Relaxed structures from a DFT study of Al on Si's site at the intrinsic stacking fault on (111) in Si (Fd-3m)

They can include metastable forms, forms that only their symmetry keeps from distorting, and reference structures, such as a clean host or a free molecule. Many lattices were held, and may come from another functional. Learned potentials proposed many of the starting structures, and made any amorphous part.

A periodic cell with the fault and a point defect at one site (1 Al and 191 Si atoms), relaxed in r2SCAN:
192
Lattice="11.54 -6.6626 0 0 13.3252 0 0 0 25.1684" pbc="T T T"
Si 5.766 -3.329 2.327
Si 9.617 -3.332 2.331
Si 0.001 -0.001 2.334
Si 3.848 0 2.331
Si 7.694 -0.001 2.334
Si 1.924 3.331 2.331
Si 5.775 3.334 2.327
Si 9.617 3.33 2.33
Si 0.001 6.656 2.326
Si 3.847 6.662 2.335
Si 7.694 6.663 2.331
Si 1.924 9.993 2.331
Si 7.688 -4.439 3.107
Si 1.925 -1.112 3.117
Si 5.77 -1.11 3.118
Si 9.617 -1.112 3.118
Si 0.001 2.222 3.117
Si 3.853 2.224 3.107
Si 7.695 2.221 3.118
Si 1.924 5.551 3.118
Si 5.772 5.552 3.118
Si 9.616 5.551 3.116
Si 0.001 8.876 3.106
Si 3.846 8.884 3.119
Si 7.686 -4.438 5.457
Si 1.922 -1.11 5.47
Si 5.768 -1.11 5.474
Si 9.617 -1.114 5.474
Si 0 2.219 5.47
Si 3.854 2.225 5.457
Si 7.696 2.221 5.474
Si 1.924 5.55 5.474
Si 5.772 5.553 5.474
Si 9.617 5.552 5.47
Si 0 8.874 5.456
Si 3.845 8.885 5.475
Si 9.603 -5.545 6.241
Si 1.937 1.118 6.241
Si 0 11.089 6.241
Si 3.844 -2.219 6.262
Si 7.692 -2.222 6.256
Si 5.771 1.112 6.256
Si 9.619 1.108 6.256
Si 0 4.438 6.261
Si 3.849 4.44 6.256
Si 7.696 4.442 6.261
Si 1.922 7.771 6.257
Si 5.769 7.775 6.257
Si 9.619 -5.554 8.583
Si 3.842 -2.219 8.617
Si 7.695 -2.225 8.611
Si 1.92 1.109 8.583
Si 5.767 1.109 8.61
Si 9.619 1.113 8.611
Si 0 4.436 8.616
Si 3.846 4.438 8.611
Si 7.698 4.443 8.617
Si 1.922 7.776 8.611
Si 5.774 7.773 8.611
Si 0 11.108 8.583
Si 0 0 9.338
Si 5.767 -3.33 9.404
Si 9.615 -3.341 9.405
Si 3.84 0.006 9.405
Si 7.694 -0.001 9.398
Si 1.925 3.323 9.405
Si 5.773 3.331 9.403
Si 9.625 3.334 9.405
Si 0.001 6.659 9.403
Si 3.847 6.662 9.398
Si 7.7 6.668 9.405
Si 1.914 9.997 9.405
Si 5.764 -3.329 11.774
Si 9.597 -3.326 11.778
Al 0.001 0 11.762
Si 3.86 0.014 11.777
Si 7.693 0 11.767
Si 1.943 3.336 11.776
Si 5.776 3.334 11.774
Si 9.622 3.312 11.777
Si 0 6.655 11.774
Si 3.846 6.662 11.767
Si 7.68 6.677 11.777
Si 1.918 9.975 11.777
Si 9.564 -5.522 12.597
Si 3.838 -2.216 12.566
Si 7.683 -2.209 12.566
Si 1.976 1.142 12.597
Si 5.785 1.112 12.566
Si 9.611 1.096 12.566
Si 0 4.43 12.566
Si 7.702 4.447 12.566
Si 3.856 4.453 12.566
Si 1.929 7.759 12.566
Si 5.755 7.774 12.566
Si 0 11.043 12.596
Si 9.6 -5.542 14.946
Si 3.843 -2.219 14.937
Si 7.692 -2.22 14.936
Si 1.939 1.119 14.946
Si 5.772 1.11 14.936
Si 9.616 1.109 14.936
Si 0 4.437 14.937
Si 3.849 4.443 14.936
Si 7.697 4.443 14.937
Si 1.924 7.771 14.936
Si 5.769 7.773 14.936
Si 0 11.086 14.946
Si 5.767 -3.331 15.728
Si 9.614 -3.328 15.74
Si -0.001 0 15.715
Si 3.85 0 15.74
Si 7.693 -0.001 15.731
Si 1.926 3.334 15.739
Si 5.773 3.332 15.728
Si 9.615 3.328 15.739
Si 0 6.66 15.728
Si 3.847 6.662 15.731
Si 7.69 6.662 15.74
Si 1.925 9.99 15.739
Si 5.771 -3.333 18.083
Si 9.617 -3.327 18.089
Si 0.001 0 18.069
Si 3.851 -0.003 18.089
Si 7.693 0 18.084
Si 1.924 3.336 18.088
Si 5.77 3.331 18.082
Si 9.613 3.329 18.088
Si 0 6.663 18.082
Si 3.847 6.662 18.084
Si 7.69 6.659 18.089
Si 1.928 9.992 18.088
Si 7.694 -4.442 18.869
Si 1.922 -1.11 18.866
Si 5.773 -1.113 18.872
Si 9.617 -1.107 18.872
Si 0.001 2.219 18.866
Si 3.847 2.22 18.869
Si 7.691 2.22 18.871
Si 1.923 5.555 18.871
Si 5.768 5.55 18.872
Si 9.62 5.553 18.866
Si 0 8.884 18.868
Si 3.85 8.882 18.872
Si 7.695 -4.442 21.224
Si 1.924 -1.11 21.22
Si 5.773 -1.112 21.225
Si 9.617 -1.108 21.225
Si 0.001 2.22 21.22
Si 3.848 2.221 21.223
Si 7.692 2.22 21.224
Si 1.924 5.554 21.224
Si 5.769 5.551 21.225
Si 9.619 5.553 21.221
Si 0.001 8.883 21.223
Si 3.85 8.882 21.225
Si 9.618 -5.552 22.008
Si 3.847 -2.221 22.005
Si 7.695 -2.221 22.009
Si 1.924 1.11 22.008
Si 5.77 1.109 22.009
Si 9.617 1.112 22.009
Si 0.001 4.441 22.004
Si 3.847 4.442 22.009
Si 7.695 4.442 22.005
Si 1.925 7.774 22.009
Si 5.772 7.772 22.01
Si 0.001 11.105 22.007
Si 9.618 -5.553 24.362
Si 3.846 -2.22 24.358
Si 7.694 -2.221 24.363
Si 1.924 1.11 24.362
Si 5.771 1.11 24.362
Si 9.618 1.11 24.362
Si 0.001 4.439 24.358
Si 3.848 4.442 24.363
Si 7.696 4.442 24.358
Si 1.925 7.773 24.363
Si 5.771 7.773 24.363
Si 0.001 11.104 24.362
Si 5.768 -3.33 25.143
Si 9.618 -3.331 25.145
Si 0.001 0 25.147
Si 3.848 -0.001 25.146
Si 7.694 0 25.147
Si 1.924 3.331 25.146
Si 5.774 3.333 25.143
Si 9.617 3.331 25.145
Si 0.001 6.659 25.142
Si 3.848 6.662 25.148
Si 7.694 6.662 25.145
Si 1.925 9.994 25.145

A periodic cell with the fault and a point defect at one site (1 Al and 191 Si atoms), relaxed in r2SCAN:
192
Lattice="11.54 -6.6626 0 0 13.3252 0 0 0 25.1684" pbc="T T T"
Si 5.764 -3.327 2.323
Si 9.618 -3.332 2.331
Si 0.001 0 2.335
Si 3.846 0 2.331
Si 7.694 0 2.334
Si 1.924 3.331 2.33
Si 5.777 3.335 2.323
Si 9.618 3.332 2.33
Si 0.001 6.655 2.323
Si 3.847 6.663 2.334
Si 7.695 6.662 2.33
Si 1.924 9.995 2.33
Si 7.686 -4.437 3.102
Si 1.924 -1.111 3.122
Si 5.769 -1.11 3.117
Si 9.617 -1.112 3.118
Si 0.001 2.221 3.122
Si 3.856 2.226 3.102
Si 7.695 2.222 3.117
Si 1.924 5.55 3.118
Si 5.773 5.553 3.117
Si 9.617 5.552 3.123
Si 0.001 8.874 3.102
Si 3.846 8.885 3.117
Si 7.685 -4.437 5.449
Si 3.856 2.226 5.449
Si 0.001 8.873 5.449
Si 1.92 -1.108 5.477
Si 5.769 -1.11 5.473
Si 9.618 -1.112 5.473
Si 0.001 2.215 5.477
Si 7.695 2.222 5.473
Si 1.923 5.55 5.473
Si 5.772 5.553 5.472
Si 9.622 5.555 5.478
Si 3.845 8.885 5.473
Si 9.597 -5.54 6.249
Si 1.945 1.122 6.249
Si 0.001 11.08 6.249
Si 3.844 -2.219 6.261
Si 7.692 -2.222 6.256
Si 5.771 1.113 6.257
Si 9.619 1.109 6.257
Si 0 4.438 6.262
Si 3.85 4.441 6.257
Si 7.697 4.443 6.261
Si 1.922 7.771 6.256
Si 5.77 7.776 6.256
Si 9.567 -5.524 8.584
Si 3.839 -2.216 8.616
Si 7.684 -2.21 8.611
Si 1.973 1.139 8.585
Si 5.785 1.114 8.611
Si 9.613 1.097 8.611
Si 0 4.432 8.616
Si 7.702 4.446 8.615
Si 3.856 4.452 8.611
Si 1.929 7.759 8.611
Si 5.757 7.776 8.611
Si 0.001 11.047 8.584
Si 5.765 -3.329 9.401
Si 9.598 -3.326 9.396
Al 0 0 9.406
Si 3.861 0.014 9.396
Si 7.694 0 9.402
Si 1.943 3.336 9.397
Si 5.775 3.335 9.401
Si 9.622 3.312 9.397
Si 0.001 6.657 9.402
Si 3.848 6.662 9.403
Si 7.679 6.675 9.397
Si 1.919 9.974 9.396
Si 5.769 -3.331 11.771
Si 9.617 -3.341 11.768
Si 0 0 11.828
Si 3.839 0.005 11.768
Si 7.693 0 11.771
Si 1.923 3.321 11.77
Si 5.771 3.332 11.771
Si 9.625 3.335 11.769
Si 0 6.661 11.771
Si 3.847 6.662 11.771
Si 7.701 6.667 11.769
Si 1.914 9.998 11.768
Si 9.62 -5.555 12.596
Si 3.843 -2.219 12.564
Si 7.697 -2.223 12.567
Si 1.919 1.107 12.597
Si 5.767 1.108 12.567
Si 9.617 1.114 12.567
Si 0 4.438 12.565
Si 3.843 4.439 12.567
Si 7.697 4.443 12.565
Si 1.923 7.777 12.567
Si 5.773 7.771 12.567
Si 0 11.109 12.597
Si 3.845 -2.22 14.936
Si 7.693 -2.22 14.937
Si 5.77 1.111 14.937
Si 9.617 1.11 14.938
Si 0 4.439 14.937
Si 3.847 4.442 14.938
Si 7.696 4.443 14.936
Si 1.923 7.772 14.937
Si 5.769 7.773 14.938
Si 9.607 -5.546 14.956
Si 1.934 1.117 14.956
Si 0 11.092 14.956
Si 5.769 -3.33 15.728
Si 9.615 -3.327 15.738
Si 0 0 15.728
Si 3.851 -0.002 15.738
Si 7.693 0 15.729
Si 1.924 3.336 15.739
Si 5.772 3.332 15.728
Si 9.613 3.328 15.738
Si 0 6.661 15.729
Si 3.847 6.662 15.729
Si 7.689 6.661 15.738
Si 1.927 9.99 15.738
Si 5.77 -3.331 18.082
Si 9.617 -3.327 18.088
Si 0 0 18.079
Si 3.85 -0.002 18.088
Si 7.694 0 18.082
Si 1.923 3.335 18.089
Si 5.77 3.331 18.082
Si 9.614 3.329 18.088
Si 0 6.662 18.082
Si 3.847 6.662 18.082
Si 7.69 6.661 18.088
Si 1.927 9.992 18.088
Si 7.693 -4.442 18.868
Si 1.923 -1.11 18.867
Si 5.773 -1.112 18.871
Si 9.617 -1.108 18.871
Si 0 2.22 18.867
Si 3.847 2.221 18.869
Si 7.691 2.219 18.871
Si 1.924 5.555 18.871
Si 5.768 5.551 18.87
Si 9.617 5.552 18.866
Si 0 8.883 18.868
Si 3.849 8.882 18.871
Si 7.693 -4.442 21.222
Si 1.923 -1.11 21.22
Si 5.772 -1.111 21.224
Si 9.617 -1.109 21.224
Si 0 2.22 21.221
Si 3.847 2.221 21.223
Si 7.692 2.22 21.224
Si 1.924 5.554 21.224
Si 5.769 5.551 21.223
Si 9.618 5.553 21.22
Si 0.001 8.883 21.223
Si 3.848 8.882 21.224
Si 9.617 -5.553 22.006
Si 3.846 -2.22 22.004
Si 7.695 -2.221 22.009
Si 1.923 1.11 22.007
Si 5.77 1.11 22.009
Si 9.617 1.111 22.009
Si 0 4.44 22.004
Si 3.846 4.441 22.009
Si 7.695 4.442 22.003
Si 1.924 7.774 22.009
Si 5.771 7.772 22.008
Si 0 11.105 22.007
Si 9.617 -5.552 24.361
Si 3.845 -2.22 24.356
Si 7.694 -2.221 24.362
Si 1.923 1.11 24.361
Si 5.77 1.11 24.362
Si 9.617 1.111 24.362
Si 0 4.439 24.357
Si 3.847 4.442 24.362
Si 7.696 4.443 24.356
Si 1.924 7.773 24.362
Si 5.771 7.773 24.362
Si 0.001 11.105 24.361
Si 5.767 -3.33 25.14
Si 9.618 -3.332 25.145
Si 0 0 25.148
Si 3.846 -0.001 25.145
Si 7.694 0 25.147
Si 1.923 3.331 25.145
Si 5.774 3.333 25.14
Si 9.617 3.332 25.145
Si 0.001 6.659 25.14
Si 3.847 6.662 25.147
Si 7.695 6.662 25.145
Si 1.924 9.995 25.145

A periodic cell with the fault and a point defect at one site (1 Al and 191 Si atoms), relaxed in r2SCAN:
192
Lattice="11.54 -6.6626 0 0 13.3252 0 0 0 25.1684" pbc="T T T"
Si 5.77 -3.331 2.333
Si 9.609 -3.327 2.317
Si 0 0 2.331
Si 3.846 0 2.331
Si 7.693 0 2.334
Si 1.923 3.331 2.33
Si 5.778 3.336 2.316
Si 9.617 3.332 2.334
Si 0 6.662 2.333
Si 3.847 6.662 2.333
Si 7.694 6.663 2.334
Si 1.924 9.985 2.317
Si 7.694 -4.441 3.117
Si 11.527 -4.434 3.101
Si 5.769 -1.11 3.12
Si 9.616 -1.111 3.117
Si 3.86 2.229 3.101
Si 7.693 2.222 3.117
Si 1.923 5.551 3.12
Si 5.771 5.551 3.116
Si 9.618 5.553 3.12
Si 0.001 8.883 3.116
Si 3.846 8.883 3.116
Si 1.923 12.199 3.101
Si 1.924 -1.108 5.446
Si 0.002 2.22 5.446
Si 3.845 2.22 5.445
Si 7.698 -4.444 5.473
Si 5.769 -1.109 5.476
Si 9.621 -1.113 5.473
Si 7.688 2.219 5.473
Si 5.766 5.549 5.472
Si 1.923 5.551 5.476
Si 9.618 5.553 5.477
Si 0.001 8.889 5.472
Si 3.846 8.889 5.473
Si 1.924 1.111 6.195
Si 9.624 -5.55 6.261
Si 3.842 -2.215 6.261
Si 7.695 -2.222 6.259
Si 5.763 1.112 6.262
Si 9.617 1.111 6.253
Si 0.002 4.435 6.261
Si 3.845 4.435 6.261
Si 7.692 4.441 6.259
Si 1.924 7.775 6.259
Si 5.77 7.773 6.253
Si 0.006 11.11 6.261
Si 3.864 -2.227 8.618
Si 7.698 -2.223 8.613
Al 1.924 1.111 8.604
Si 5.784 1.099 8.618
Si 9.617 1.111 8.606
Si 7.689 4.439 8.613
Si 11.523 4.436 8.618
Si 0.004 4.46 8.618
Si 3.844 4.46 8.618
Si 1.924 7.779 8.613
Si 5.771 7.773 8.606
Si 9.603 7.761 8.618
Si 9.624 -3.336 9.402
Si 3.899 -0.03 9.429
Si 7.709 -0.001 9.4
Si 11.534 0.014 9.4
Si 5.763 3.327 9.402
Si 9.608 3.319 9.401
Si 1.924 3.392 9.43
Si 11.488 6.633 9.43
Si 3.853 6.677 9.4
Si 7.679 6.661 9.401
Si 1.924 10.003 9.402
Si 5.779 9.982 9.4
Si 5.77 -3.332 11.77
Si 9.619 -3.333 11.772
Si 3.862 -0.009 11.779
Si 7.694 0.001 11.77
Si 1.923 3.349 11.78
Si 5.768 3.331 11.772
Si 9.617 3.33 11.77
Si -0.001 6.663 11.77
Si 3.848 6.664 11.77
Si 7.693 6.663 11.77
Si 11.525 6.654 11.779
Si 1.924 9.997 11.772
Si 7.694 -2.221 12.568
Si 11.538 -2.218 12.58
Si 1.924 1.111 12.556
Si 5.774 1.111 12.579
Si 9.617 1.11 12.569
Si 3.849 4.445 12.579
Si 7.693 4.441 12.568
Si 1.923 7.774 12.568
Si 5.77 7.773 12.569
Si 9.613 7.773 12.58
Si -0.001 11.101 12.58
Si 3.848 11.101 12.579
Si 9.614 -5.549 14.945
Si 7.692 -2.22 14.938
Si 11.536 -2.219 14.945
Si 1.923 1.111 14.926
Si 5.773 1.114 14.945
Si 9.617 1.11 14.939
Si 3.851 4.443 14.945
Si 7.695 4.443 14.939
Si 1.923 7.772 14.938
Si 5.77 7.774 14.939
Si 0.001 11.101 14.945
Si 3.846 11.101 14.945
Si 5.771 -3.332 15.733
Si 9.614 -3.33 15.736
Si 0.002 0.001 15.728
Si 3.845 0.001 15.727
Si 7.695 0 15.732
Si 1.924 3.33 15.728
Si 5.773 3.333 15.736
Si 9.616 3.33 15.733
Si 0 6.664 15.733
Si 3.847 6.664 15.732
Si 7.692 6.663 15.733
Si 1.924 9.991 15.736
Si 5.771 -3.331 18.084
Si 9.616 -3.331 18.087
Si 0.001 0.001 18.08
Si 3.846 0.001 18.08
Si 7.695 0 18.084
Si 1.923 3.33 18.08
Si 5.771 3.332 18.087
Si 9.616 3.331 18.084
Si 0 6.664 18.084
Si 3.847 6.664 18.084
Si 7.693 6.662 18.084
Si 1.924 9.993 18.087
Si 7.693 -4.442 18.87
Si 1.924 -1.11 18.867
Si 5.769 -1.109 18.865
Si 9.617 -1.11 18.87
Si 0.001 2.221 18.868
Si 3.846 2.221 18.868
Si 7.694 2.22 18.87
Si 1.924 5.551 18.865
Si 5.77 5.553 18.87
Si 9.618 5.553 18.865
Si 0 8.884 18.87
Si 3.848 8.884 18.87
Si 7.693 -4.442 21.223
Si 1.923 -1.11 21.222
Si 5.769 -1.109 21.218
Si 9.617 -1.11 21.223
Si 0 2.221 21.222
Si 3.846 2.221 21.222
Si 7.694 2.221 21.223
Si 1.923 5.551 21.218
Si 5.77 5.553 21.223
Si 9.618 5.553 21.218
Si 0 8.883 21.223
Si 3.848 8.883 21.223
Si 9.617 -5.553 22.006
Si 3.847 -2.22 22.005
Si 7.691 -2.219 22.003
Si 1.924 1.11 22.008
Si 5.77 1.11 22.006
Si 9.617 1.111 22.009
Si 0.001 4.442 22.006
Si 3.846 4.442 22.005
Si 7.696 4.443 22.003
Si 1.924 7.77 22.003
Si 5.77 7.773 22.009
Si 0 11.105 22.006
Si 9.616 -5.552 24.359
Si 3.847 -2.221 24.359
Si 7.69 -2.218 24.356
Si 1.923 1.11 24.362
Si 5.771 1.11 24.359
Si 9.617 1.111 24.363
Si 0 4.442 24.359
Si 3.847 4.442 24.359
Si 7.698 4.444 24.356
Si 1.924 7.769 24.355
Si 5.77 7.773 24.363
Si 0 11.104 24.359
Si 5.77 -3.331 25.146
Si 9.612 -3.328 25.135
Si -0.001 0 25.146
Si 3.848 -0.001 25.146
Si 7.693 0 25.147
Si 1.923 3.332 25.145
Si 5.775 3.334 25.135
Si 9.617 3.332 25.147
Si 0.001 6.662 25.146
Si 3.847 6.662 25.147
Si 7.694 6.663 25.147
Si 1.924 9.988 25.135

A periodic cell with the fault and a point defect at one site (1 Al and 191 Si atoms), relaxed in r2SCAN:
192
Lattice="11.54 -6.6626 0 0 13.3252 0 0 0 25.1684" pbc="T T T"
Si 5.769 -3.33 2.333
Si 9.608 -3.325 2.31
Si 0.004 0.003 2.338
Si 3.842 0.003 2.338
Si 7.691 0.001 2.334
Si 1.923 3.327 2.337
Si 5.779 3.337 2.31
Si 9.618 3.333 2.334
Si 0 6.661 2.334
Si 3.847 6.661 2.334
Si 7.695 6.664 2.334
Si 1.923 9.984 2.31
Si 7.693 -4.439 3.118
Si 11.519 -4.429 3.11
Si 5.767 -1.108 3.121
Si 9.614 -1.111 3.118
Si 3.867 2.234 3.109
Si 7.694 2.224 3.118
Si 1.923 5.549 3.122
Si 5.772 5.552 3.118
Si 9.62 5.554 3.122
Si 0.002 8.882 3.118
Si 3.845 8.883 3.118
Si 1.923 12.191 3.11
Si 11.49 -4.412 5.446
Si 3.897 2.25 5.446
Si 1.924 12.157 5.446
Si 5.763 -1.106 5.477
Si 9.607 -1.099 5.475
Si 7.707 2.224 5.474
Si 11.536 2.208 5.475
Si 1.923 5.544 5.478
Si 5.779 5.563 5.474
Si 9.623 5.557 5.478
Si 3.852 8.871 5.474
Si 7.68 8.886 5.475
Si 9.603 -5.539 6.251
Si 7.689 -2.218 6.257
Si 11.522 -2.215 6.251
Al 1.924 1.111 6.252
Si 5.784 1.124 6.251
Si 9.617 1.111 6.258
Si 3.865 4.448 6.251
Si 7.698 4.444 6.257
Si 1.924 7.768 6.257
Si 5.77 7.773 6.258
Si 0.004 11.086 6.251
Si 3.843 11.087 6.251
Si 9.625 -5.554 8.608
Si 3.844 -2.213 8.608
Si 7.692 -2.22 8.612
Si 5.762 1.109 8.608
Si 9.617 1.11 8.611
Si 0.006 4.436 8.608
Si 3.842 4.436 8.608
Si 7.695 4.443 8.612
Si 1.924 7.772 8.612
Si 5.771 7.773 8.611
Si 0.003 11.112 8.608
Si 1.923 1.111 8.661
Si 5.765 -3.329 9.401
Si 9.619 -3.332 9.401
Si 0.005 0.003 9.427
Si 3.842 0.003 9.427
Si 7.689 0.003 9.4
Si 1.924 3.326 9.427
Si 5.769 3.331 9.401
Si 9.622 3.333 9.4
Si 0 6.658 9.4
Si 3.848 6.658 9.4
Si 7.698 6.666 9.401
Si 1.923 9.996 9.401
Si 5.77 -3.331 11.771
Si 9.618 -3.332 11.772
Si 3.857 -0.006 11.787
Si 7.693 0 11.771
Si 1.924 3.344 11.788
Si 5.769 3.331 11.772
Si 9.617 3.331 11.771
Si 0 6.662 11.771
Si 3.847 6.663 11.771
Si 7.694 6.663 11.772
Si 11.53 6.657 11.787
Si 1.924 9.995 11.772
Si 9.613 -5.551 12.577
Si 7.695 -2.221 12.567
Si 11.537 -2.218 12.577
Si 1.924 1.111 12.566
Si 5.774 1.112 12.577
Si 9.617 1.11 12.567
Si 3.85 4.445 12.577
Si 7.693 4.442 12.568
Si 1.923 7.774 12.567
Si 5.77 7.774 12.567
Si -0.001 11.1 12.577
Si 3.848 11.1 12.577
Si 9.615 -5.55 14.944
Si 7.693 -2.22 14.938
Si 11.537 -2.219 14.944
Si 1.923 1.111 14.934
Si 5.773 1.113 14.943
Si 9.617 1.111 14.936
Si 3.85 4.444 14.944
Si 7.694 4.443 14.938
Si 1.923 7.773 14.938
Si 5.77 7.774 14.937
Si 0.001 11.101 14.944
Si 3.846 11.102 14.943
Si 5.771 -3.332 15.731
Si 9.615 -3.33 15.735
Si 0.001 0.001 15.729
Si 3.846 0.001 15.728
Si 7.695 0 15.731
Si 1.924 3.331 15.728
Si 5.772 3.333 15.735
Si 9.616 3.33 15.731
Si 0 6.664 15.731
Si 3.848 6.665 15.731
Si 7.692 6.663 15.731
Si 1.924 9.992 15.734
Si 5.771 -3.331 18.082
Si 9.616 -3.33 18.086
Si 0.001 0.001 18.08
Si 3.846 0.001 18.079
Si 7.695 0 18.082
Si 1.923 3.331 18.079
Si 5.771 3.332 18.086
Si 9.616 3.331 18.082
Si 0 6.664 18.083
Si 3.847 6.664 18.082
Si 7.693 6.663 18.082
Si 1.924 9.994 18.085
Si 7.693 -4.442 18.869
Si 1.924 -1.109 18.867
Si 5.769 -1.109 18.863
Si 9.617 -1.109 18.869
Si 0.001 2.221 18.868
Si 3.846 2.221 18.867
Si 7.694 2.221 18.869
Si 1.923 5.551 18.864
Si 5.77 5.554 18.869
Si 9.618 5.553 18.864
Si -0.001 8.884 18.869
Si 3.848 8.884 18.869
Si 7.693 -4.442 21.222
Si 1.923 -1.109 21.221
Si 5.768 -1.109 21.215
Si 9.617 -1.109 21.222
Si 0.001 2.221 21.221
Si 3.846 2.221 21.221
Si 7.694 2.221 21.222
Si 1.923 5.551 21.216
Si 5.77 5.553 21.222
Si 9.619 5.554 21.216
Si 0 8.884 21.222
Si 3.847 8.884 21.222
Si 9.617 -5.552 22.006
Si 3.847 -2.219 22.006
Si 7.69 -2.218 22.001
Si 1.923 1.111 22.01
Si 5.769 1.11 22.006
Si 9.617 1.111 22.009
Si 0.001 4.442 22.006
Si 3.846 4.442 22.006
Si 7.697 4.444 22.001
Si 1.924 7.77 22.001
Si 5.77 7.774 22.009
Si 0 11.106 22.006
Si 9.617 -5.552 24.359
Si 3.846 -2.22 24.359
Si 7.687 -2.217 24.352
Si 1.923 1.111 24.364
Si 5.769 1.11 24.359
Si 9.617 1.111 24.363
Si 0 4.441 24.359
Si 3.847 4.442 24.359
Si 7.7 4.446 24.352
Si 1.923 7.766 24.352
Si 5.77 7.773 24.363
Si 0 11.106 24.359
Si 5.768 -3.33 25.147
Si 9.608 -3.326 25.131
Si 7.692 0.001 25.147
Si 5.778 3.336 25.131
Si 9.618 3.333 25.147
Si 0.001 6.661 25.147
Si 3.846 6.661 25.147
Si 7.695 6.663 25.147
Si 1.923 9.985 25.131
Si 0 0.001 25.152
Si 3.847 0 25.152
Si 1.924 3.332 25.152
